Relaxed surfaces of InWO4 (P2/c)

Miller indices refer to the conventional cell with roughly a = 11.0 Å, b = 5.8 Å, c = 5.0 Å, beta = 91.5°. A slab's termination, or an adsorbate's site, needn't be the most stable one. Unless it was free, the lattice is the bulk crystal's, which may come from another functional.

A (100) slab (4 In, 16 O and 4 W atoms), relaxed in r2SCAN with the first 10 atoms held:
24
Lattice="5.0393 0 0 0 5.8565 0 0 0 25.8273" pbc="T T F"
O 4.808 0.619 11.566
O 2.288 5.238 11.566
O 2.015 2.207 11.727
O 4.535 3.65 11.727
In 3.779 1.844 12.914
In 1.26 4.012 12.914
O 0.505 2.207 14.1
O 3.024 3.65 14.1
O 2.751 0.619 14.262
O 0.232 5.238 14.262
In 3.801 1.936 7.779
O 0.654 2.098 9.279
O 3.203 3.65 9.298
O 2.902 0.56 9.55
O 0.353 5.291 9.559
W 3.85 4.795 10.424
W 1.314 1.019 10.468
W 1.189 1.061 15.403
W 3.726 4.838 15.36
O 4.686 0.566 16.268
O 2.137 5.296 16.277
O 1.836 2.207 16.529
O 4.385 3.758 16.548
In 1.238 3.921 18.048

A (100) slab (4 In, 16 O and 4 W atoms), relaxed in r2SCAN with the first 8 atoms held:
24
Lattice="5.0393 0 0 0 5.8565 0 0 0 23.9299" pbc="T T F"
W 1.313 1.049 10.446
W 3.832 4.808 10.446
O 4.808 0.619 11.566
O 2.288 5.238 11.566
O 2.015 2.207 11.727
O 4.535 3.65 11.727
In 3.779 1.844 12.914
In 1.26 4.012 12.914
In 3.863 1.731 7.784
In 1.344 4.125 7.784
O 0.688 2.161 9.195
O 3.208 3.695 9.195
O 2.874 0.545 9.456
O 0.355 5.312 9.456
O 0.52 2.216 13.915
O 3.04 3.641 13.915
O 2.644 0.568 14.016
O 0.124 5.288 14.016
W 1.189 1.018 15.308
W 3.709 4.839 15.308
O 4.611 0.56 16.087
O 2.091 5.296 16.087
O 1.867 2.18 16.324
O 4.387 3.676 16.324

A (010) slab (8 In, 32 O and 8 W atoms), relaxed in r2SCAN:
48
Lattice="5.0393 0 0 0.0435 11.0873 0 0 0 25.0103" pbc="T T F"
O 4.899 1.31 7.433
O 3.415 3.656 7.396
O 4.187 7.432 7.396
O 2.704 9.777 7.433
In 1.282 5.544 7.623
In 1.26 0 8.304
W 4.068 2.508 8.506
W 3.534 8.58 8.506
O 2.558 1.399 9.001
O 5.044 9.688 9.001
O 0.541 3.471 9.102
O 2.022 7.616 9.102
O 0.028 1.29 10.157
O 3.065 3.403 10.182
O 4.538 7.685 10.182
O 2.535 9.797 10.157
W 1.498 2.547 10.661
W 1.065 8.54 10.661
In 3.779 0 11.34
In 3.801 5.544 11.3
O 2.131 1.225 11.823
O 0.835 3.69 11.773
O 1.728 7.398 11.773
O 0.432 9.862 11.823
O 4.65 1.225 13.187
O 3.354 3.69 13.238
O 4.248 7.398 13.238
O 2.952 9.862 13.187
In 1.26 0 13.67
In 1.282 5.544 13.71
W 4.017 2.547 14.349
W 3.585 8.54 14.349
O 0.545 3.403 14.828
O 2.018 7.685 14.828
O 2.548 1.29 14.853
O 5.055 9.797 14.853
O 3.061 3.471 15.908
O 4.542 7.616 15.908
O 0.039 1.399 16.009
O 2.524 9.688 16.009
W 1.548 2.508 16.504
W 1.015 8.58 16.504
In 3.779 0 16.707
In 3.801 5.544 17.387
O 2.379 1.31 17.577
O 0.895 3.656 17.614
O 1.668 7.432 17.614
O 0.184 9.777 17.577

A (110) slab (8 In, 32 O and 8 W atoms), relaxed in r2SCAN with the first 20 atoms held:
48
Lattice="5.0393 0 0 0.0435 12.539 0 0 0 27.1348" pbc="T T F"
W 3.77 9.867 11.203
In 1.282 6.859 12.095
O 2.222 9.301 12.085
O 2.795 11.636 12.155
O 2.015 2.08 12.375
O 3.214 4.953 12.548
In 3.779 0.861 12.609
O 4.741 9.8 13.029
W 1.25 10.847 13.058
O 0.548 12.521 13.484
O 4.535 2.753 13.651
W 3.832 4.427 14.077
O 0.341 5.475 14.106
In 1.26 1.874 14.526
O 1.868 10.321 14.586
O 3.024 0.656 14.759
O 2.288 3.638 14.98
O 2.861 5.973 15.05
In 3.801 8.415 15.04
W 1.313 5.407 15.932
O 3.321 2.089 7.364
O 4.861 0.102 8.467
W 4.01 1.67 8.857
O 0.439 2.831 8.976
In 1.399 11.828 9.589
O 2.955 10.45 9.671
O 2.465 0.964 9.828
O 2.989 3.269 9.942
In 3.965 5.316 9.923
W 1.382 2.713 10.729
O 4.422 8.339 10.719
O 4.947 1.444 10.928
O 0.265 11.061 11.092
O 0.729 4.267 11.205
O 4.354 11.007 15.929
O 4.818 4.213 16.043
O 0.093 1.291 16.207
W 3.657 0.022 16.406
O 0.661 6.935 16.416
In 1.117 9.958 17.212
O 2.094 12.006 17.193
O 2.574 1.772 17.307
In 3.684 3.446 17.546
O 2.128 4.824 17.464
O 4.644 12.443 18.159
W 1.03 1.065 18.278
O 0.179 2.633 18.668
O 1.719 0.646 19.771
